Relaxed surfaces of Sr3Lu2Si3O12 (Ia-3d)

Miller indices refer to the conventional cell with roughly a = 12.8 Å. A slab's termination, or an adsorbate's site, needn't be the most stable one. Unless it was free, the lattice is the bulk crystal's, which may come from another functional.

A (100) slab (16 Lu, 96 O, 24 Si and 24 Sr atoms), relaxed in r2SCAN with the first 84 atoms held:
160
Lattice="12.7522 0 0 0 12.7522 0 0 0 30.2089" pbc="T T F"
Si 0 3.188 11.916
Sr 6.376 3.188 11.916
Sr 0 9.564 11.916
Si 6.376 9.564 11.916
O 8.951 2.622 12.371
O 3.801 3.754 12.371
O 10.177 8.998 12.371
O 2.575 10.13 12.371
O 10.704 0.566 12.897
O 0.613 2.048 12.945
O 12.139 4.328 12.945
O 2.048 5.81 12.897
O 8.424 6.942 12.897
O 5.763 8.424 12.945
O 6.989 10.704 12.945
O 4.328 12.187 12.897
Lu 0 0 13.51
Lu 6.376 0 13.51
Sr 3.188 1.594 13.51
Si 9.564 1.594 13.51
Si 3.188 4.782 13.51
Sr 9.564 4.782 13.51
Lu 0 6.376 13.51
Lu 6.376 6.376 13.51
Sr 3.188 7.97 13.51
Si 9.564 7.97 13.51
Si 3.188 11.158 13.51
Sr 9.564 11.158 13.51
O 8.424 0.566 14.123
O 5.763 2.048 14.076
O 6.989 4.328 14.076
O 4.328 5.81 14.123
O 10.704 6.942 14.123
O 0.613 8.424 14.076
O 12.139 10.704 14.076
O 2.048 12.187 14.123
O 10.177 2.622 14.65
O 2.575 3.754 14.65
O 8.951 8.998 14.65
O 3.801 10.13 14.65
Sr 0 3.188 15.104
Si 6.376 3.188 15.104
Si 0 9.564 15.104
Sr 6.376 9.564 15.104
O 12.187 0.613 15.559
O 0.566 5.763 15.559
O 6.942 6.989 15.559
O 5.81 12.139 15.559
O 3.754 1.14 16.085
O 7.516 2.575 16.133
O 5.236 3.801 16.133
O 8.998 5.236 16.085
O 2.622 7.516 16.085
O 11.612 8.951 16.133
O 1.14 10.177 16.133
O 10.13 11.612 16.085
Sr 1.594 0 16.698
Si 4.782 0 16.698
Sr 7.97 0 16.698
Si 11.158 0 16.698
Lu 3.188 3.188 16.698
Lu 9.564 3.188 16.698
Si 1.594 6.376 16.698
Sr 4.782 6.376 16.698
Si 7.97 6.376 16.698
Sr 11.158 6.376 16.698
Lu 3.188 9.564 16.698
Lu 9.564 9.564 16.698
O 10.13 1.14 17.312
O 1.14 2.575 17.264
O 11.612 3.801 17.264
O 2.622 5.236 17.312
O 8.998 7.516 17.312
O 5.236 8.951 17.264
O 7.516 10.177 17.264
O 3.754 11.612 17.312
O 5.81 0.613 17.838
O 6.942 5.763 17.838
O 0.566 6.989 17.838
O 12.187 12.139 17.838
Si 0 3.188 18.292
Sr 6.376 3.188 18.292
Sr 0 9.564 18.292
Si 6.376 9.564 18.292
O 12.447 8.167 8.058
O 0.305 10.962 8.058
Si 0 9.564 8.751
Sr 6.376 9.564 8.79
O 5.57 7.234 9.21
O 7.183 11.894 9.21
O 1.445 1.318 9.358
O 11.307 5.058 9.358
Sr 0.725 6.463 9.403
Sr 12.027 12.665 9.403
O 8.988 1.258 9.677
O 3.764 5.119 9.677
O 9.819 7.404 9.812
O 2.934 11.724 9.812
O 1.196 9.06 9.875
O 11.557 10.069 9.875
Si 4.602 6.408 10.274
Sr 7.674 6.607 10.328
Sr 5.078 12.521 10.328
Si 8.15 12.721 10.274
Si 2.074 0.261 10.391
Lu 9.933 3.062 10.4
Lu 2.819 3.314 10.4
Si 10.678 6.115 10.391
Lu 9.66 9.482 10.435
Lu 3.092 9.647 10.435
O 7.504 9.007 10.844
O 5.248 10.121 10.844
O 3.581 7.535 10.893
O 9.171 11.593 10.893
O 11.714 2.398 10.954
O 1.038 3.978 10.954
O 3.281 1.266 11.067
O 9.471 5.11 11.067
O 7.037 0.623 11.409
O 5.715 5.753 11.409
O 11.87 6.743 11.369
O 0.882 12.385 11.369
O 2.513 8.849 18.793
O 10.24 10.279 18.793
O 3.482 2.389 18.911
O 9.27 3.987 18.911
O 10.784 6.436 19.168
O 1.968 12.693 19.168
O 6.99 8.418 19.252
O 5.762 10.711 19.252
O 12.009 2.181 19.355
O 0.743 4.195 19.355
O 4.298 6.698 19.427
O 8.454 12.43 19.427
Lu 12.658 0.285 19.698
Lu 0.094 6.091 19.698
Lu 6.512 6.416 19.809
Lu 6.24 12.712 19.809
Si 2.923 1.158 19.881
Si 9.829 5.218 19.881
Si 3.123 7.748 19.983
Si 9.629 11.38 19.983
Sr 9.228 8.377 20.098
Sr 3.524 10.751 20.098
O 6.736 1.944 20.29
O 6.017 4.432 20.29
O 4.178 0.311 20.48
Sr 9.183 2.023 20.547
Sr 3.569 4.353 20.547
O 8.574 6.065 20.48
O 1.876 6.767 20.502
O 10.877 12.361 20.502
O 1.752 1.75 20.897
O 11 4.627 20.897
O 3.664 8.684 21.142
O 9.088 10.444 21.142
Si 6.376 3.188 21.421
Sr 0 3.188 21.503
O 4.931 3.085 22.083
O 7.821 3.291 22.083

A (110) slab (16 Lu, 96 O, 24 Si and 24 Sr atoms), relaxed in r2SCAN with the first 88 atoms held:
160
Lattice="11.0438 0 0 -3.6813 10.4122 0 0 0 33.4344" pbc="T T F"
Lu 0 0 12.209
Lu 5.522 0 12.209
O 1.818 4.015 12.242
O 7.34 4.015 12.175
Lu -1.841 5.206 12.209
Lu 3.681 5.206 12.209
O 0.023 6.397 12.242
O 5.544 6.397 12.175
O 6.732 1.653 13.042
O 6.153 8.759 13.042
O 9.834 1.548 13.223
O 3.051 8.864 13.223
Sr 2.761 1.952 13.336
Si 6.442 3.254 13.336
O 4.836 3.638 13.257
O 8.048 6.774 13.257
Si 6.442 7.158 13.336
Sr -0.92 8.46 13.336
O 4.312 0.105 14.057
O -1.339 4.158 14.09
O 3.179 6.254 14.09
O -2.471 10.307 14.057
Sr 8.283 0 14.463
Si -0.92 2.603 14.463
Sr 0.92 5.206 14.463
Si 2.761 7.809 14.463
O 0.685 2.727 14.835
O 1.155 7.685 14.835
O 6.861 3.709 14.869
O 6.024 6.703 14.869
Si 4.602 0.651 15.59
Sr 4.602 4.555 15.59
Sr 8.283 5.857 15.59
Si -2.761 9.761 15.59
O 3.704 2.036 15.669
O 9.226 1.978 15.702
O -1.863 8.376 15.669
O 3.659 8.434 15.702
O 6.207 0.911 15.884
O 6.677 9.501 15.884
Lu 1.841 2.603 16.717
Lu 7.363 2.603 16.717
O 2.343 4.757 16.684
O -0.502 5.655 16.684
Lu 0 7.809 16.717
Lu 5.522 7.809 16.717
O 1.339 0.449 16.751
O 0.502 9.963 16.751
O 8.518 4.295 17.551
O 4.367 6.117 17.551
O 5.499 3.228 17.732
O 7.385 7.185 17.732
Sr 10.123 0.651 17.844
O -0.023 3.17 17.766
Si -0.92 4.555 17.844
Si 2.761 5.857 17.844
O 1.863 7.243 17.766
Sr 2.761 9.761 17.844
O 7.865 1.497 18.566
O 2.996 2.479 18.599
O -1.155 7.933 18.599
O 5.02 8.915 18.566
Sr 2.761 0 18.971
Si 4.602 2.603 18.971
Sr 6.442 5.206 18.971
Si -2.761 7.809 18.971
O 5.02 1.048 19.344
O -3.179 9.364 19.344
O -0.631 5.101 19.377
O 2.471 5.311 19.377
Si 8.283 1.952 20.099
Sr 0.92 3.254 20.099
Sr 0.92 7.158 20.099
Si 4.602 8.46 20.099
O 9.889 1.568 20.177
O 4.891 3.658 20.211
O 7.993 6.754 20.211
O 2.996 8.844 20.177
O 7.993 3.553 20.392
O 4.891 6.859 20.392
Lu 0 0 21.226
Lu 5.522 0 21.226
O 1.863 1.191 21.192
Lu -1.841 5.206 21.226
Lu 3.681 5.206 21.226
O -0.023 9.221 21.192
O 7.385 1.191 21.259
O 5.499 9.221 21.259
O 5.636 4.218 7.775
O 8.279 0.726 8.03
Lu 6.705 2.485 8.049
O 0.012 0.805 8.05
Lu 0.118 7.947 8.089
Sr 3.336 4.442 8.344
O 2.337 8.046 8.566
O -1.828 8.26 8.628
Si 9.679 0.491 8.701
O 3.814 2.155 8.737
O 0.634 9.854 8.728
Sr -0.817 4.463 8.885
O 8.216 3.475 8.965
Sr 2.094 0.541 9.335
O 0.362 6.472 9.527
O 1.342 3.562 9.553
O 6.716 7.706 9.606
Si 1.895 9.223 9.558
Sr 6.544 5.147 9.898
Si -2.754 7.812 9.943
O 6.113 2.238 10.037
Si 4.514 2.407 10.171
O 9.685 0.142 10.286
O 8.744 6.274 10.359
O 2.993 10.031 10.383
O 4.272 4.006 10.506
Sr 4.734 8.315 10.844
O 0.964 8.585 10.946
O 2.57 6.57 11.032
Si 0.994 6.887 10.99
Sr 8.295 2.062 11.064
Si 0.924 3.252 11.086
O -2.4 8.973 11.087
O -0.676 3.668 11.163
O 4.01 1.303 11.279
O 1.112 1.65 11.396
O -0.729 6.856 22.039
O 2.169 6.51 22.155
O -0.559 3.767 22.347
Si -0.917 8.458 22.348
O -2.516 8.874 22.271
O 4.411 1.363 22.402
Si 2.835 1.68 22.445
Sr 6.454 7.268 22.371
O 2.804 3.379 22.489
Sr 6.575 3.109 22.591
O 2.431 9.213 22.928
O 10.585 1.068 23.075
O 4.833 4.825 23.052
O 7.844 5.348 23.148
Si 2.673 7.613 23.263
O 4.272 7.444 23.398
Si -0.913 2.606 23.491
Sr 4.703 10.353 23.536
O 8.556 2.5 23.828
O 2.203 1.266 23.907
Si 3.736 4.016 23.876
O -0.498 8.768 23.881
Sr 0.254 5.747 24.099
O 6.376 8.682 24.469
Sr -2.657 9.669 24.549
O 2.475 4.648 24.706
Si 7.839 5.697 24.733
O 1.973 7.361 24.698
O 0.013 3.054 24.806
O 4.178 2.84 24.869
Sr 1.495 9.648 25.09
Lu 1.959 2.741 25.345
O 6.438 5.932 25.405
O -1.829 6.011 25.384
Lu 4.865 7.691 25.385
O 3.796 9.424 25.659

A (211) slab (16 Lu, 96 O, 24 Si and 24 Sr atoms), relaxed in r2SCAN with the first 66 atoms held:
160
Lattice="11.0438 0 0 0 18.0344 0 0 0 25.5061" pbc="T T F"
Sr 2.761 3.381 10.843
Sr 8.283 5.636 10.843
Si 2.761 12.399 10.843
Si 8.283 14.653 10.843
O 3.704 1.048 10.928
O 9.226 1.015 10.87
O 3.704 8.002 10.87
O 9.226 7.969 10.928
O 8.518 10.899 11.37
O 2.996 16.153 11.37
Lu 1.841 0 11.494
Lu 7.363 0 11.494
Si 10.123 2.254 11.494
Si 4.602 6.763 11.494
Lu 1.841 9.017 11.494
Lu 7.363 9.017 11.494
Si 10.123 11.271 11.494
Si 4.602 15.78 11.494
O 0.685 1.882 11.618
O 6.207 7.135 11.618
Si 6.442 3.381 12.145
Si 0.92 5.636 12.145
O 11.021 10.032 12.119
O 5.499 10.066 12.061
Sr 6.442 12.399 12.145
Sr 0.92 14.653 12.145
O 5.499 17.02 12.119
O 11.021 16.986 12.061
O 2.471 12.692 12.444
O 7.993 14.359 12.444
O 4.836 3.46 12.53
O 10.358 5.557 12.53
O 10.413 12.511 12.549
O 4.891 14.541 12.549
O 6.861 1.848 12.6
O 1.339 7.169 12.6
O 1.818 4.475 12.906
O 7.34 4.542 12.906
O 9.705 2.627 13.049
O 4.183 6.39 13.049
O 2.996 9.851 13.186
O 8.518 17.201 13.186
Sr 4.602 1.127 13.446
Sr 10.123 7.89 13.446
Si 4.602 10.144 13.446
Si 10.123 16.907 13.446
O 2.343 0.033 13.648
O 7.865 8.984 13.648
O 4.891 11.677 13.993
O 10.413 15.374 13.993
Sr 0.92 2.254 14.097
Lu 3.681 4.509 14.097
Lu 9.203 4.509 14.097
Sr 6.442 6.763 14.097
Sr 0.92 11.271 14.097
Lu 3.681 13.526 14.097
Lu 9.203 13.526 14.097
Sr 6.442 15.78 14.097
O 7.993 11.677 14.202
O 2.471 15.374 14.202
O 10.542 0.033 14.547
O 5.02 8.984 14.547
Sr 8.283 1.127 14.748
Sr 2.761 7.89 14.748
Si 8.283 10.144 14.748
Si 2.761 16.907 14.748
O 10.437 12.262 7.47
O 4.915 14.789 7.47
O 10.223 1.478 7.978
O 4.701 7.539 7.978
Sr 0.619 10.498 8.281
O 6.056 11.517 8.324
O 0.534 15.535 8.324
Sr 6.14 16.554 8.281
O 9.684 9.091 8.468
O 4.162 17.961 8.468
Si 0.627 1.55 8.585
O 1.317 2.987 8.596
O 6.839 6.03 8.596
Si 6.149 7.467 8.585
Sr 8.41 11.28 8.601
Sr 2.888 15.771 8.601
Lu 5.519 13.428 8.909
Lu 11.04 13.624 8.909
Sr 8.132 2.107 9.02
O 4.484 2.623 8.977
O 10.006 6.394 8.977
Sr 2.61 6.91 9.02
Lu 5.449 4.432 9.117
Lu 10.97 4.585 9.117
O 1.244 0.307 9.299
O 6.765 8.71 9.299
Si 4.602 1.039 9.524
Si 10.123 7.978 9.524
Sr 4.687 10.191 9.605
Sr 10.209 16.86 9.605
O 6.259 0.788 9.708
O 0.737 8.229 9.708
O 1.932 13.47 9.929
O 7.454 13.582 9.929
O 10.592 11.667 10.018
O 5.07 15.384 10.018
O 2.377 10.84 10.317
O 7.899 16.212 10.317
O 9.795 3.469 10.374
O 4.273 5.548 10.374
O 6.749 3.674 10.506
O 1.227 5.343 10.506
O 4.351 12.476 10.481
O 9.873 14.576 10.481
O 3.129 2.612 14.955
O 8.651 6.405 14.955
O 9.86 10.154 15.234
O 4.338 16.897 15.234
O 5.992 1.699 15.286
O 0.47 7.319 15.286
O 5.461 4.435 15.395
O 10.983 4.582 15.395
O 7.943 3.447 15.454
O 2.421 5.57 15.454
O 10.67 12.638 15.605
O 5.149 14.413 15.605
O 2.591 12.446 15.682
O 8.113 14.605 15.682
Si 6.407 3.201 15.97
Si 0.885 5.816 15.97
O 2.082 9.892 15.977
O 7.248 10.004 15.973
O 1.726 17.047 15.973
O 7.604 17.159 15.977
Si 3.045 11.071 16.346
Si 8.567 15.981 16.346
Sr 6.579 12.349 16.407
Sr 1.057 14.702 16.407
O 1.171 1.904 16.533
O 6.693 7.113 16.533
Si 2.761 2.333 16.614
Si 8.283 6.684 16.614
Si 10.044 11.435 16.606
Si 4.522 15.617 16.606
Lu 11.04 0.129 16.653
Lu 5.518 8.888 16.653
O 9.444 1.361 16.887
O 3.923 7.657 16.887
Lu 5.602 0.628 17.134
O 3.649 1.071 17.096
O 9.171 7.946 17.096
Lu 0.08 8.389 17.134
O 4.434 10.912 17.062
O 9.956 16.139 17.062
O 8.719 12.012 17.215
O 3.197 15.039 17.215
O 6.203 2.792 17.514
O 2.96 3.625 17.507
Sr 9.929 3.59 17.493
Sr 4.408 5.428 17.493
O 8.482 5.393 17.507
O 0.681 6.225 17.514
O 11.03 10.568 17.51
O 5.508 16.483 17.51
